Relaxed surfaces of Rh2Ni3O6 (C2/m)

Miller indices refer to the conventional cell with roughly a = 5.2 Å, b = 8.9 Å, c = 5.0 Å, beta = 110.1°. A slab's termination, or an adsorbate's site, needn't be the most stable one. Unless it was free, the lattice is the bulk crystal's, which may come from another functional.

A (131) slab with O2H added as an adsorbate (1 H, 24 Ni, 50 O and 16 Rh atoms, net moment 1 μB), relaxed in r2SCAN+U with the first 22 atoms held:
91
Lattice="8.9906 0 0 2.9939 11.875 0 0 0 20.9757" pbc="T T F"
O 6.778 2.135 5.804
O 3.671 7.942 5.816
Rh 5.269 0.746 6.014
Rh 8.285 0.766 6.002
Ni 2.27 3.567 6.033
O 9.931 5.043 6.045
Rh 2.22 6.632 5.983
Rh 5.249 6.695 6.027
Ni 8.277 9.512 6.029
O 3.904 2.324 6.134
O 9.582 2.364 6.136
Ni 8.229 3.855 6.086
O 6.64 5.095 6.102
O 3.772 5.219 6.13
O 9.888 8.249 6.146
O 6.542 8.314 6.13
Ni 5.292 9.882 6.087
O 3.662 10.996 6.093
O 6.969 10.994 6.065
O 9.768 11.198 6.111
Ni 5.341 3.666 6.159
Ni 11.34 9.58 6.158
O 5.153 0.689 8.028
O 8.393 0.701 7.978
O 2.283 3.627 8.047
O 5.371 6.652 8.01
O 8.266 9.571 8.033
Ni 6.792 5.183 8.102
Ni 9.773 5.22 8.117
Rh 6.738 8.186 8.15
Ni 3.796 11.115 8.105
Ni 6.774 11.142 8.083
Rh 0.754 2.242 8.156
Rh 3.775 2.242 8.165
O 5.104 3.821 8.207
O 8.392 3.806 8.191
Ni 3.71 5.267 8.189
Rh 9.764 8.182 8.176
O 5.388 9.749 8.189
O 11.109 9.747 8.195
Ni 9.743 11.216 8.161
O 2.282 0.803 8.313
O 2.166 6.615 8.251
O 8.253 6.758 8.306
O 6.761 5.176 10.123
O 3.769 11.125 10.13
O 3.943 2.155 10.242
O 9.862 11.277 10.187
Ni 5.332 0.729 10.28
Ni 2.252 0.804 10.333
O 0.64 2.173 10.279
Rh 8.289 3.748 10.288
Rh 5.258 3.751 10.274
O 3.865 5.308 10.331
Ni 2.274 6.639 10.269
Ni 5.233 6.719 10.32
Ni 8.233 6.745 10.315
O 6.628 8.113 10.275
O 9.913 8.129 10.261
Rh 5.291 9.684 10.3
Rh 11.251 9.693 10.272
Ni 8.255 0.774 10.358
O 6.75 2.349 10.416
O 9.64 5.3 10.409
O 3.756 8.316 10.421
O 6.671 11.215 10.45
O 5.251 0.778 12.325
O 2.393 0.897 12.349
Ni 3.71 2.314 12.286
O 8.475 3.634 12.304
O 5.124 3.683 12.302
O 2.241 6.67 12.33
O 5.032 6.855 12.347
O 8.364 6.853 12.319
Ni 9.669 8.293 12.286
O 5.488 9.538 12.326
O 11.124 9.623 12.308
O 8.083 0.959 12.406
Ni 0.789 2.084 12.356
Ni 6.755 2.436 12.424
O 2.303 3.903 12.408
Ni 6.721 7.955 12.359
Ni 3.748 8.37 12.423
Rh 6.777 11.165 12.43
Rh 9.729 5.226 12.513
Rh 3.775 5.262 12.478
Rh 9.802 11.24 12.474
O 8.358 9.925 12.633
O 9.696 5.298 14.254
O 3.815 5.247 14.363
H 2.962 5.598 14.665

A (131) slab with O2H added as an adsorbate (1 H, 24 Ni, 50 O and 16 Rh atoms, net moment 3 μB), relaxed in r2SCAN+U with the first 22 atoms held:
91
Lattice="8.9906 0 0 2.9939 11.875 0 0 0 20.9757" pbc="T T F"
O 6.778 2.135 5.804
O 3.671 7.942 5.816
Rh 5.269 0.746 6.014
Rh 8.285 0.766 6.002
Ni 2.27 3.567 6.033
O 9.931 5.043 6.045
Rh 2.22 6.632 5.983
Rh 5.249 6.695 6.027
Ni 8.277 9.512 6.029
O 3.904 2.324 6.134
O 9.582 2.364 6.136
Ni 8.229 3.855 6.086
O 6.64 5.095 6.102
O 3.772 5.219 6.13
O 9.888 8.249 6.146
O 6.542 8.314 6.13
Ni 5.292 9.882 6.087
O 3.662 10.996 6.093
O 6.969 10.994 6.065
O 9.768 11.198 6.111
Ni 5.341 3.666 6.159
Ni 11.34 9.58 6.158
O 5.151 0.688 8.025
O 8.399 0.707 7.976
O 2.292 3.635 8.05
O 5.358 6.648 8.013
O 8.266 9.56 8.031
Ni 6.789 5.188 8.106
Ni 9.768 5.224 8.121
Ni 3.796 11.116 8.106
Ni 6.771 11.143 8.082
Rh 0.755 2.246 8.157
Rh 3.776 2.242 8.168
O 5.091 3.833 8.212
O 8.391 3.811 8.182
Ni 3.701 5.264 8.161
Rh 6.734 8.184 8.152
Rh 9.767 8.179 8.177
O 11.109 9.745 8.194
O 5.388 9.75 8.187
Ni 9.743 11.214 8.163
O 2.283 0.806 8.315
O 2.177 6.602 8.267
O 8.251 6.757 8.308
O 6.748 5.186 10.129
O 3.769 11.128 10.129
O 3.943 2.156 10.246
O 9.871 11.283 10.171
Ni 5.336 0.723 10.288
Ni 2.252 0.806 10.337
O 0.64 2.186 10.277
Rh 5.256 3.751 10.284
Rh 8.278 3.751 10.286
Ni 2.271 6.639 10.28
Ni 8.235 6.754 10.322
O 6.627 8.118 10.273
O 9.916 8.131 10.259
Rh 5.293 9.688 10.302
Rh 11.253 9.696 10.273
Ni 8.267 0.781 10.359
O 6.741 2.354 10.406
O 3.871 5.287 10.445
O 9.635 5.301 10.399
Ni 5.239 6.725 10.355
O 3.76 8.31 10.424
O 6.672 11.219 10.453
O 5.257 0.782 12.335
O 2.398 0.891 12.342
Ni 3.715 2.31 12.294
O 8.441 3.642 12.301
O 5.136 3.678 12.324
O 2.229 6.64 12.334
O 8.368 6.868 12.331
Ni 9.686 8.29 12.292
O 5.493 9.547 12.326
O 11.14 9.624 12.311
O 8.086 0.935 12.391
Ni 0.811 2.132 12.357
Ni 6.759 2.432 12.42
Rh 3.771 5.263 12.444
O 5.039 6.875 12.382
Ni 6.733 7.976 12.361
Ni 3.755 8.379 12.426
Rh 6.78 11.172 12.432
Rh 9.699 5.242 12.487
Rh 9.812 11.245 12.502
O 8.379 9.923 12.582
O 2.244 3.792 12.682
H 2.073 4.089 14.181
O 9.674 5.318 14.383
O 1.695 4.599 14.995

A (131) slab with O2H added as an adsorbate (1 H, 24 Ni, 50 O and 16 Rh atoms, net moment 1 μB), relaxed in r2SCAN+U with the first 22 atoms held:
91
Lattice="8.9906 0 0 2.9939 11.875 0 0 0 20.9757" pbc="T T F"
O 6.778 2.135 5.804
O 3.671 7.942 5.816
Rh 5.269 0.746 6.014
Rh 8.285 0.766 6.002
Ni 2.27 3.567 6.033
O 9.931 5.043 6.045
Rh 2.22 6.632 5.983
Rh 5.249 6.695 6.027
Ni 8.277 9.512 6.029
O 3.904 2.324 6.134
O 9.582 2.364 6.136
Ni 8.229 3.855 6.086
O 6.64 5.095 6.102
O 3.772 5.219 6.13
O 9.888 8.249 6.146
O 6.542 8.314 6.13
Ni 5.292 9.882 6.087
O 3.662 10.996 6.093
O 6.969 10.994 6.065
O 9.768 11.198 6.111
Ni 5.341 3.666 6.159
Ni 11.34 9.58 6.158
O 5.152 0.688 8.023
O 8.397 0.702 7.976
O 5.364 6.647 8.006
O 8.263 9.565 8.033
O 2.288 3.632 8.051
Ni 6.788 5.184 8.11
Ni 9.764 5.218 8.117
Ni 3.797 11.115 8.105
Ni 6.771 11.145 8.08
Rh 0.752 2.243 8.156
Rh 3.778 2.242 8.167
O 5.104 3.825 8.211
O 8.384 3.806 8.185
Ni 3.715 5.265 8.177
O 2.169 6.605 8.242
Rh 6.732 8.183 8.155
Rh 9.76 8.18 8.174
O 11.107 9.743 8.191
O 5.388 9.751 8.19
Ni 9.741 11.214 8.163
O 2.283 0.806 8.313
O 8.249 6.767 8.316
O 6.755 5.177 10.138
O 3.772 11.121 10.129
O 3.951 2.144 10.238
Ni 2.286 6.656 10.235
O 9.907 8.132 10.248
O 9.867 11.271 10.174
Ni 5.337 0.715 10.296
Ni 2.253 0.804 10.334
O 0.632 2.168 10.269
Rh 5.266 3.741 10.285
Rh 8.275 3.742 10.297
Ni 8.231 6.757 10.343
O 6.643 8.121 10.288
Rh 5.302 9.688 10.303
Rh 11.254 9.695 10.269
Ni 8.257 0.773 10.362
O 6.748 2.33 10.428
O 3.926 5.311 10.388
O 9.592 5.301 10.381
Ni 5.264 6.728 10.388
O 3.771 8.315 10.411
O 6.675 11.22 10.462
O 2.248 6.694 12.242
O 5.252 0.782 12.347
O 2.393 0.895 12.344
Ni 0.798 2.109 12.342
Ni 3.716 2.301 12.277
O 8.476 3.627 12.32
O 5.103 3.679 12.32
O 2.241 3.856 12.278
Ni 9.686 8.293 12.286
O 5.501 9.54 12.331
O 11.14 9.63 12.306
O 8.081 0.929 12.402
Ni 6.761 2.44 12.432
Rh 9.814 5.219 12.441
Rh 3.687 5.252 12.423
O 5.018 6.868 12.423
O 8.401 6.852 12.374
Ni 6.738 7.952 12.385
Ni 3.761 8.386 12.411
Rh 6.78 11.169 12.439
Rh 9.809 11.245 12.506
O 8.377 9.923 12.594
O 10.278 5.227 14.32
O 2.827 5.231 14.416
H 2.933 6.118 14.789

A (131) slab (24 Ni, 48 O and 16 Rh atoms), relaxed in r2SCAN+U with the first 22 atoms held:
88
Lattice="8.9906 0 0 2.9939 11.875 0 0 0 20.9757" pbc="T T F"
O 6.778 2.135 5.804
O 3.671 7.942 5.816
Rh 5.269 0.746 6.014
Rh 8.285 0.766 6.002
Ni 2.27 3.567 6.033
O 9.931 5.043 6.045
Rh 2.22 6.632 5.983
Rh 5.249 6.695 6.027
Ni 8.277 9.512 6.029
O 3.904 2.324 6.134
O 9.582 2.364 6.136
Ni 8.229 3.855 6.086
O 6.64 5.095 6.102
O 3.772 5.219 6.13
O 9.888 8.249 6.146
O 6.542 8.314 6.13
Ni 5.292 9.882 6.087
O 3.662 10.996 6.093
O 6.969 10.994 6.065
O 9.768 11.198 6.111
Ni 5.341 3.666 6.159
Ni 11.34 9.58 6.158
O 5.152 0.69 8.029
O 8.397 0.705 7.974
O 5.359 6.649 8.009
O 8.268 9.561 8.033
O 2.286 3.638 8.052
Ni 6.786 5.188 8.11
Ni 9.758 5.224 8.079
Ni 3.797 11.117 8.106
Ni 6.775 11.143 8.087
Rh 0.752 2.246 8.159
Rh 3.775 2.244 8.168
O 5.093 3.834 8.209
O 8.393 3.815 8.176
Ni 3.701 5.265 8.17
Rh 6.736 8.182 8.153
Rh 9.766 8.18 8.18
O 5.393 9.747 8.182
O 11.108 9.747 8.191
Ni 9.748 11.221 8.163
O 2.28 0.809 8.319
O 2.16 6.59 8.269
O 8.262 6.748 8.325
O 6.754 5.189 10.133
O 3.767 11.125 10.128
O 3.942 2.164 10.243
O 9.868 11.283 10.183
Ni 5.333 0.733 10.283
Ni 2.249 0.81 10.342
O 0.643 2.184 10.276
Rh 5.26 3.754 10.283
Rh 8.282 3.751 10.294
Ni 2.283 6.652 10.29
Ni 8.232 6.755 10.347
O 6.637 8.125 10.27
O 9.912 8.125 10.261
Rh 5.293 9.69 10.299
Rh 11.254 9.692 10.273
Ni 8.268 0.774 10.374
O 6.747 2.36 10.401
O 3.882 5.307 10.425
Ni 5.255 6.729 10.369
O 3.761 8.311 10.419
O 6.669 11.224 10.444
O 9.63 5.29 10.478
O 5.264 0.777 12.323
O 2.393 0.904 12.35
Ni 3.692 2.333 12.294
O 8.442 3.634 12.315
O 5.13 3.674 12.318
O 2.26 6.675 12.344
Ni 9.681 8.291 12.295
O 5.485 9.56 12.322
O 11.131 9.623 12.306
O 8.094 0.953 12.408
Ni 0.803 2.14 12.367
Ni 6.763 2.43 12.419
Rh 3.766 5.253 12.439
O 5.062 6.88 12.39
O 8.366 6.877 12.361
Ni 6.738 7.994 12.366
Ni 3.753 8.361 12.423
Rh 6.778 11.179 12.426
Rh 9.74 5.232 12.451
Rh 9.807 11.239 12.467
O 2.258 3.863 12.648
O 8.356 9.927 12.629
